Relaxed structures from a DFT study of As on Sn's site in free-standing monolayer 1T-SnS2

They can include metastable forms and reference structures, such as a clean host or a free molecule. Learned potentials proposed many of the starting structures, and made any amorphous part.

A slab (AsS72Sn35, charge +1), relaxed in rev-vdW-DF2:
108
Lattice="22.0974 0 0 -11.0487 19.1369 0 0 0 19" pbc="T T F"
S 20.4 0.982 8.045
S 5.491 1.059 8.024
S 9.193 1.061 8.03
S 12.892 1.062 8.01
S 16.604 1.06 7.983
S 0.006 4.228 8.019
S 3.668 4.222 8.011
S 7.362 4.249 8.022
S 18.434 4.226 7.984
S 11.043 4.253 8.019
S 14.729 4.253 7.995
S -1.837 7.43 8.015
S 1.841 7.426 8.022
S 5.521 7.432 8.02
S 9.206 7.441 8.021
S 12.886 7.444 8.014
S 16.576 7.44 8.006
S -3.686 10.636 8.024
S -0.001 10.627 8.018
S 3.685 10.629 8.017
S 7.371 10.637 8.014
S 11.049 10.635 8.012
S 14.727 10.644 8.021
S -5.537 13.836 8.041
S -1.85 13.827 8.031
S 1.844 13.824 8.017
S 5.537 13.829 8.014
S 9.225 13.849 7.999
S 12.879 13.853 8.013
S -7.383 17.023 8.047
S -3.701 17.016 8.046
S -0.006 17.013 8.027
S 3.694 17.013 8.012
S 7.389 17.02 8.012
S 1.709 0.981 8.064
S 11.055 17.169 8.059
As -0.001 0 9.494
Sn 3.678 0 9.517
Sn 7.36 0 9.522
Sn 11.049 0 9.508
Sn 14.737 0 9.485
Sn 18.419 0 9.477
Sn -1.84 3.186 9.479
Sn 1.839 3.185 9.5
Sn 5.526 3.191 9.5
Sn 9.208 3.189 9.51
Sn 12.889 3.189 9.491
Sn 16.57 3.191 9.462
Sn -3.681 6.374 9.485
Sn 0 6.381 9.508
Sn 3.68 6.374 9.504
Sn 7.366 6.379 9.506
Sn 11.049 6.379 9.506
Sn 14.731 6.38 9.487
Sn -5.524 9.568 9.502
Sn -1.842 9.569 9.504
Sn 1.841 9.569 9.504
Sn 5.524 9.568 9.502
Sn 9.207 9.568 9.501
Sn 12.89 9.568 9.5
Sn -7.369 12.763 9.513
Sn -3.683 12.757 9.52
Sn 0 12.758 9.506
Sn 3.682 12.757 9.501
Sn 7.369 12.763 9.494
Sn 11.049 12.756 9.488
Sn -5.523 15.946 9.538
Sn -1.841 15.947 9.523
Sn 1.841 15.947 9.503
Sn 5.522 15.946 9.501
Sn -9.21 15.951 9.51
Sn 9.21 15.952 9.489
S -0.007 1.967 10.929
S 18.435 2.113 10.948
S -9.354 18.156 10.944
S 9.341 18.157 10.925
S 3.655 2.116 10.982
S 7.35 2.124 10.995
S 11.055 2.125 10.988
S 14.753 2.121 10.962
S -1.829 5.281 10.98
S 1.822 5.285 10.994
S 5.509 5.308 10.988
S 9.203 5.314 10.994
S 12.9 5.311 10.98
S 16.588 5.301 10.961
S -3.679 8.491 10.981
S -0.001 8.498 10.989
S 3.677 8.498 10.987
S 7.363 8.509 10.988
S 11.049 8.512 10.989
S 14.735 8.502 10.981
S -5.53 11.698 10.997
S -1.839 11.691 10.994
S 1.844 11.694 10.987
S 5.53 11.705 10.983
S 9.208 11.714 10.977
S 12.884 11.71 10.984
S -7.39 14.912 11.012
S -3.685 14.884 11.012
S 0.006 14.883 10.995
S 3.69 14.888 10.985
S 7.384 14.916 10.984
S 11.042 14.911 10.971
S -5.561 18.077 11.017
S -1.846 18.076 11.003
S 1.858 18.076 10.982
S 5.562 18.078 10.976

A slab (AsS72Sn35, net moment 1 μB), relaxed in rev-vdW-DF2:
108
Lattice="22.0974 0 0 -11.0487 19.1369 0 0 0 19" pbc="T T F"
S 1.785 1.029 8.029
S 20.312 1.03 8.029
S 5.504 1.057 8.012
S 9.202 1.057 8.013
S 12.895 1.057 8.012
S 16.594 1.057 8.011
S 0 4.248 8.017
S 3.668 4.237 8.011
S 7.36 4.249 8.003
S 11.049 4.25 8.001
S 14.737 4.249 8.002
S 18.43 4.237 8.01
S -1.837 7.44 8.023
S 1.837 7.44 8.023
S 5.516 7.44 8.011
S 9.205 7.444 8
S 12.893 7.444 8
S 16.581 7.441 8.011
S -3.68 10.635 8.026
S 0 10.632 8.031
S 3.679 10.634 8.025
S 7.363 10.64 8.011
S 11.049 10.638 8.003
S 14.734 10.64 8.012
S -5.524 13.827 8.026
S -1.842 13.822 8.033
S 1.842 13.822 8.032
S 5.524 13.826 8.024
S 9.213 13.843 8.011
S 12.885 13.843 8.012
S -7.37 17.013 8.022
S -3.687 17.008 8.026
S 0 17.007 8.027
S 3.687 17.008 8.025
S 7.37 17.013 8.019
S 11.049 17.077 8.031
Sn 3.656 0.001 9.5
Sn 7.355 0 9.501
Sn 11.049 0 9.501
Sn 14.743 0 9.5
Sn 18.441 0 9.499
Sn -1.827 3.166 9.498
Sn 1.827 3.167 9.498
Sn 5.517 3.186 9.489
Sn 9.205 3.188 9.487
Sn 12.893 3.188 9.486
Sn 16.58 3.186 9.487
Sn -3.677 6.369 9.498
Sn 0 6.371 9.509
Sn 3.677 6.369 9.499
Sn 7.363 6.378 9.486
Sn 11.049 6.379 9.481
Sn 14.734 6.378 9.485
Sn -5.524 9.569 9.5
Sn -1.842 9.566 9.513
Sn 1.841 9.566 9.513
Sn 5.524 9.569 9.499
Sn 9.207 9.571 9.486
Sn 12.89 9.571 9.486
Sn -7.371 12.768 9.501
Sn -3.685 12.759 9.515
Sn 0 12.758 9.518
Sn 3.685 12.759 9.513
Sn 7.371 12.768 9.499
Sn 11.048 12.766 9.489
Sn -1.844 15.949 9.515
Sn 1.844 15.949 9.514
Sn -9.22 15.97 9.502
Sn -5.531 15.952 9.513
Sn 5.531 15.951 9.511
Sn 9.219 15.971 9.5
As -11.048 19.134 9.495
S 0.001 2.061 10.964
S 3.678 2.124 10.979
S 7.361 2.13 10.976
S 11.049 2.131 10.975
S 14.737 2.13 10.975
S 18.419 2.124 10.978
S -1.836 5.295 10.986
S 1.836 5.295 10.987
S 5.524 5.311 10.974
S 9.207 5.316 10.968
S 12.891 5.316 10.967
S 16.573 5.311 10.974
S -3.685 8.497 10.987
S 0 8.498 10.995
S 3.685 8.498 10.987
S 7.369 8.504 10.974
S 11.049 8.506 10.967
S 14.728 8.503 10.973
S -5.532 11.696 10.988
S -1.844 11.693 10.999
S 1.844 11.693 10.999
S 5.532 11.696 10.987
S 9.212 11.697 10.975
S 12.885 11.698 10.975
S -7.381 14.9 10.99
S -3.689 14.887 10.998
S 0 14.887 11
S 3.689 14.888 10.997
S 7.38 14.899 10.988
S 11.048 14.89 10.979
S -9.267 18.108 10.966
S -5.546 18.08 10.99
S -1.847 18.08 10.989
S 1.847 18.08 10.989
S 5.546 18.079 10.988
S 9.266 18.108 10.965

A slab (AsS72Sn35, charge -1), relaxed in rev-vdW-DF2:
108
Lattice="22.0974 0 0 -11.0487 19.1369 0 0 0 19" pbc="T T F"
S 1.86 1.072 8.008
S 5.52 1.059 8.03
S 9.207 1.062 8.031
S 12.888 1.062 8.027
S 16.578 1.059 8.022
S 20.24 1.074 8.001
S 3.677 4.249 8.031
S 0.002 4.262 8.012
S 7.364 4.252 8.032
S 11.048 4.251 8.031
S 14.732 4.253 8.026
S 18.421 4.251 8.024
S -1.837 7.449 8.024
S 1.838 7.449 8.025
S 5.524 7.443 8.032
S 9.205 7.443 8.033
S 12.891 7.443 8.031
S 16.574 7.445 8.028
S -3.682 10.633 8.029
S 0 10.633 8.029
S 3.681 10.631 8.028
S 7.364 10.631 8.03
S 11.049 10.633 8.03
S 14.733 10.632 8.03
S -5.517 13.821 8.026
S -1.841 13.82 8.03
S 1.839 13.82 8.027
S 5.517 13.82 8.021
S 9.208 13.828 8.025
S 12.891 13.828 8.028
S -7.358 17.006 8.015
S -3.68 17.004 8.026
S -0.001 17.009 8.027
S 3.678 17.004 8.019
S 7.359 17.005 8.007
S 11.051 16.994 8.006
Sn 3.637 0.001 9.504
Sn 7.35 0 9.512
Sn 11.049 0 9.511
Sn 14.748 0 9.504
Sn 18.462 0.001 9.495
Sn -1.817 3.147 9.498
Sn 1.818 3.149 9.504
Sn 5.509 3.181 9.513
Sn 9.202 3.186 9.515
Sn 12.896 3.186 9.511
Sn 16.589 3.181 9.504
Sn -3.675 6.365 9.507
Sn 0 6.36 9.507
Sn 3.675 6.365 9.512
Sn 7.361 6.376 9.516
Sn 11.049 6.379 9.514
Sn 14.737 6.376 9.511
Sn -5.524 9.568 9.512
Sn -1.841 9.562 9.511
Sn 1.841 9.562 9.512
Sn 5.524 9.569 9.513
Sn 9.208 9.574 9.514
Sn 12.89 9.574 9.513
Sn -7.374 12.771 9.51
Sn -3.688 12.761 9.512
Sn 0 12.758 9.513
Sn 3.688 12.761 9.509
Sn 7.373 12.771 9.507
Sn 11.048 12.776 9.509
Sn -9.23 15.987 9.503
Sn -5.54 15.956 9.508
Sn -1.847 15.95 9.512
Sn 1.847 15.95 9.508
Sn 5.54 15.957 9.501
Sn 9.23 15.988 9.499
As -11.047 19.133 9.503
S 0 2.145 10.994
S 3.687 2.128 10.998
S 7.368 2.132 10.998
S 11.05 2.127 10.995
S 14.731 2.132 10.991
S 18.41 2.128 10.99
S -1.842 5.304 10.983
S 1.841 5.305 10.987
S 5.53 5.314 10.999
S 9.209 5.316 10.998
S 12.89 5.316 10.995
S 16.567 5.313 10.993
S -3.685 8.502 10.992
S 0 8.501 10.993
S 3.684 8.504 10.994
S 7.367 8.505 10.998
S 11.049 8.505 10.997
S 14.73 8.504 10.996
S -5.527 11.694 10.994
S -1.843 11.693 10.994
S 1.844 11.694 10.993
S 5.527 11.696 10.992
S 9.211 11.692 10.995
S 12.885 11.691 10.996
S -7.376 14.89 10.987
S -3.686 14.886 10.994
S 0.001 14.887 10.993
S 3.687 14.887 10.988
S 7.375 14.89 10.981
S 11.048 14.88 10.993
S -9.196 18.067 10.993
S -5.535 18.079 10.988
S -1.841 18.076 10.994
S 1.844 18.076 10.99
S 5.535 18.079 10.979
S 9.191 18.064 10.991
